Relaxed structures: Cu(001) on Nb2O5(100) (B-type pentoxide structure)

The metal film is strained to fit the substrate, and the learned potential PET-MAD placed it. DFT then relaxed the substrate's upper half and the film's two nearest planes, with the rest of the film rigid.

The substrate's slab alone (24 Nb and 60 O atoms), relaxed in r2SCAN+rVV10:
84
Lattice="0 5.5486 0 -14.6044 0 0 0 0 29.8041" pbc="T T F"
O -14.441 0.683 5.501
O -9.573 0.683 5.501
O -4.705 0.683 5.501
O -9.897 3.456 5.5
O -5.029 3.456 5.5
O -0.161 3.456 5.5
O -12.056 0.423 6.311
O -7.188 0.423 6.311
O -2.32 0.423 6.311
Nb -10.818 1.837 6.291
Nb -5.95 1.837 6.291
Nb -1.082 1.837 6.291
O -12.282 3.198 6.31
O -7.414 3.198 6.31
O -2.546 3.198 6.31
Nb -13.524 4.612 6.29
Nb -8.656 4.612 6.29
Nb -3.788 4.612 6.29
O -10.239 1.952 8.089
O -5.371 1.952 8.089
O -0.503 1.952 8.089
O -14.101 4.726 8.088
O -9.233 4.726 8.088
O -4.365 4.726 8.088
O -12.447 1.088 9.42
O -7.579 1.088 9.42
O -2.711 1.088 9.42
O -11.893 3.862 9.42
O -7.025 3.862 9.42
O -2.157 3.862 9.42
Nb -10.918 2.398 9.815
Nb -6.05 2.398 9.815
Nb -1.182 2.398 9.815
Nb -13.422 5.172 9.814
Nb -8.554 5.172 9.814
Nb -3.686 5.172 9.814
O -10.087 0.518 10.629
O -5.218 0.518 10.629
O -0.35 0.518 10.629
O -14.254 3.292 10.629
O -9.386 3.292 10.629
O -4.518 3.292 10.629
O -11.821 2.23 11.723
O -6.954 2.233 11.721
O -2.086 2.241 11.715
O -12.52 5.003 11.721
O -7.651 5.007 11.721
O -2.783 5.015 11.715
Nb -10.987 0.349 12.53
Nb -6.122 0.356 12.53
Nb -1.254 0.359 12.535
Nb -13.351 3.13 12.537
Nb -8.489 3.124 12.533
Nb -3.613 3.134 12.533
O -14.326 1.663 12.921
O -9.463 1.658 12.923
O -4.583 1.669 12.927
O -10.012 4.431 12.919
O -5.15 4.439 12.924
O -0.282 4.442 12.926
O -1.931 0.876 14.248
O -2.932 3.655 14.244
O -11.655 0.73 14.269
O -6.782 0.789 14.265
O -12.689 3.525 14.275
O -7.829 3.544 14.271
O -5.041 2.525 15.809
O -14.496 5.193 15.771
Nb -1.315 0.886 16.042
O -9.657 1.992 15.998
Nb -3.553 3.689 16.032
Nb -11.078 0.803 16.071
Nb -6.189 0.932 16.061
Nb -8.372 3.586 16.082
Nb -13.289 3.669 16.074
O -9.816 4.763 16.155
O -0.114 2.414 16.34
O -4.734 5.292 16.269
O -7.244 4.937 16.724
O -12.198 2.116 16.753
O -2.626 2.285 16.79
O -2.269 5.059 16.844
O -7.316 2.151 16.991
O -12.21 4.888 16.97

The substrate's slab alone (24 Nb and 60 O atoms), relaxed in r2SCAN+rVV10:
84
Lattice="0 5.5486 0 -14.6044 0 0 0 0 29.8041" pbc="T T F"
O -14.441 0.683 5.501
O -9.573 0.683 5.501
O -4.705 0.683 5.501
O -9.897 3.456 5.5
O -5.029 3.456 5.5
O -0.161 3.456 5.5
O -12.056 0.423 6.311
O -7.188 0.423 6.311
O -2.32 0.423 6.311
Nb -10.818 1.837 6.291
Nb -5.95 1.837 6.291
Nb -1.082 1.837 6.291
O -12.282 3.198 6.31
O -7.414 3.198 6.31
O -2.546 3.198 6.31
Nb -13.524 4.612 6.29
Nb -8.656 4.612 6.29
Nb -3.788 4.612 6.29
O -10.239 1.952 8.089
O -5.371 1.952 8.089
O -0.503 1.952 8.089
O -14.101 4.726 8.088
O -9.233 4.726 8.088
O -4.365 4.726 8.088
O -12.447 1.088 9.42
O -7.579 1.088 9.42
O -2.711 1.088 9.42
O -11.893 3.862 9.42
O -7.025 3.862 9.42
O -2.157 3.862 9.42
Nb -10.918 2.398 9.815
Nb -6.05 2.398 9.815
Nb -1.182 2.398 9.815
Nb -13.422 5.172 9.814
Nb -8.554 5.172 9.814
Nb -3.686 5.172 9.814
O -10.087 0.518 10.629
O -5.218 0.518 10.629
O -0.35 0.518 10.629
O -14.254 3.292 10.629
O -9.386 3.292 10.629
O -4.518 3.292 10.629
O -11.82 2.234 11.718
O -6.952 2.234 11.718
O -2.084 2.234 11.718
O -12.521 5.008 11.718
O -7.653 5.008 11.718
O -2.784 5.008 11.718
Nb -10.988 0.353 12.532
Nb -6.12 0.353 12.532
Nb -1.251 0.353 12.532
Nb -13.352 3.127 12.534
Nb -8.484 3.127 12.534
Nb -3.616 3.127 12.534
O -14.327 1.663 12.927
O -9.458 1.663 12.927
O -4.59 1.663 12.927
O -10.014 4.437 12.927
O -5.146 4.437 12.927
O -0.278 4.437 12.927
O -11.669 0.798 14.257
O -6.801 0.798 14.257
O -1.933 0.798 14.257
O -12.674 3.573 14.26
O -7.805 3.573 14.26
O -2.937 3.573 14.26
O -9.859 2.329 16.036
O -4.991 2.329 16.036
O -0.123 2.329 16.036
O -14.501 5.1 16.039
O -9.633 5.1 16.039
O -4.764 5.1 16.039
Nb -11.088 0.912 16.055
Nb -6.22 0.912 16.055
Nb -1.352 0.912 16.055
Nb -13.251 3.685 16.059
Nb -8.383 3.685 16.059
Nb -3.515 3.685 16.059
O -12.342 2.067 16.845
O -7.473 2.067 16.845
O -2.605 2.067 16.845
O -12.018 4.843 16.85
O -7.15 4.843 16.85
O -2.282 4.843 16.85

The strained film alone (52 Cu atoms), relaxed in r2SCAN+rVV10:
52
Lattice="0 5.5486 0 -14.6044 0 0 0 0 29.8041" pbc="T T F"
Cu -2.005 0.206 19.037
Cu -10.992 0.632 19.037
Cu -5.375 1.059 19.037
Cu -14.363 1.486 19.037
Cu -8.746 1.913 19.037
Cu -3.129 2.34 19.037
Cu -12.116 2.767 19.037
Cu -6.499 3.193 19.037
Cu -0.882 3.62 19.037
Cu -9.869 4.047 19.037
Cu -4.252 4.474 19.037
Cu -13.239 4.901 19.037
Cu -7.622 5.327 19.037
Cu -9.306 0.207 20.797
Cu -3.689 0.633 20.797
Cu -12.677 1.06 20.797
Cu -7.059 1.487 20.797
Cu -1.442 1.914 20.797
Cu -10.43 2.341 20.797
Cu -4.813 2.767 20.797
Cu -13.8 3.194 20.797
Cu -8.183 3.621 20.797
Cu -2.566 4.048 20.797
Cu -11.553 4.475 20.797
Cu -5.936 4.902 20.797
Cu -0.319 5.328 20.797
Cu -2.004 0.207 22.629
Cu -10.991 0.634 22.629
Cu -5.374 1.061 22.629
Cu -14.361 1.488 22.629
Cu -8.744 1.914 22.629
Cu -3.127 2.341 22.629
Cu -12.114 2.768 22.629
Cu -6.497 3.195 22.629
Cu -0.88 3.622 22.629
Cu -9.867 4.049 22.629
Cu -4.25 4.475 22.629
Cu -13.238 4.902 22.629
Cu -7.621 5.329 22.629
Cu -9.306 0.207 24.409
Cu -3.689 0.634 24.409
Cu -12.676 1.061 24.409
Cu -7.059 1.488 24.409
Cu -1.442 1.914 24.409
Cu -10.429 2.341 24.409
Cu -4.812 2.768 24.409
Cu -13.8 3.195 24.409
Cu -8.182 3.622 24.409
Cu -2.565 4.049 24.409
Cu -11.553 4.475 24.409
Cu -5.936 4.902 24.409
Cu -0.319 5.329 24.409
